Crystal record: Ag3AlB8 (P6/mmm)

Ag3AlB8 was derived from Mg3AlB8 (P6/mmm; itself a constructed crystal) by replacing Mg by Ag.

Our DFT code relaxed the cell in r2SCAN, with our DFT code's soft PAW datasets, plane waves to 500 eV, Gaussian smearing of 0.1 eV. A copy was also relaxed with PBEsol (our DFT code), the machine-learned potential MACE-MPA-0 and LDA (GPAW).

Computing times, on virtual CPUs of a shared AMD EPYC server
Method | k-points | One run
r2SCAN (our DFT code) | 11×11×2 | 26 s on 1 CPU
PBEsol (our DFT code) | 11×11×2 | 16 s on 1 CPU
LDA (GPAW) | 11×11×2 | not given
MS-B86bl (VASP) | 11×11×2 | not given
r2SCAN+rVV10 (VASP) | 11×11×2 | not given
HSE06 (our DFT code) | 10×10×2 | 30 s on 4 CPUs
MACE-MPA-0 | n/a | under 1 s on 1 CPU
One run is the wall time to compute the 12-atom cell from scratch, at fixed geometry with those k-points, plus any analysis of its bands, orbitals and charges, which differs between methods.

A machine-learned potential finds that this structure, once disturbed, distorts and gains at least 37 meV per atom. The density of states is a broadened average over interpolated bands, and can be 20% or more from the value at the Fermi level itself.

data_Ag3AlB8
_symmetry_space_group_name_H-M 'P6/mmm'
_symmetry_Int_Tables_number 191
_cell_length_a 3.018
_cell_length_b 3.018
_cell_length_c 15.309
_cell_angle_alpha 90
_cell_angle_beta 90
_cell_angle_gamma 120
loop_
_atom_site_label
_atom_site_fract_x
_atom_site_fract_y
_atom_site_fract_z
B1 0.3333 0.6667 0.1326
B2 0.3333 0.6667 0.3999
Ag1 0 0 0
Ag2 0 0 0.2667
Al1 0 0 0.5

Property | r2SCAN | PBEsol | MACE-MPA-0 | LDA
Formation energy (eV/atom) | 0.337 | 0.335 | 0.323 | 0.361
Volume per atom (Å³) | 10.06 | 9.78 | 9.75 | 9.53
Density of states within 0.4 eV of E_F (states/eV per atom) | 0.22 | 0.24 | n/a | 0.23
Highest phonon at Γ (cm⁻¹) | n/a | 812 | 620 | n/a

It has no band gap in r2SCAN, and the states at the Fermi level are mainly B p. It has none in HSE06 either.

At 0 K, PBEsol finds it unstable, with imaginary vibration at the zone centre (down to 71i cm⁻¹). In r2SCAN it is unstable against its elements.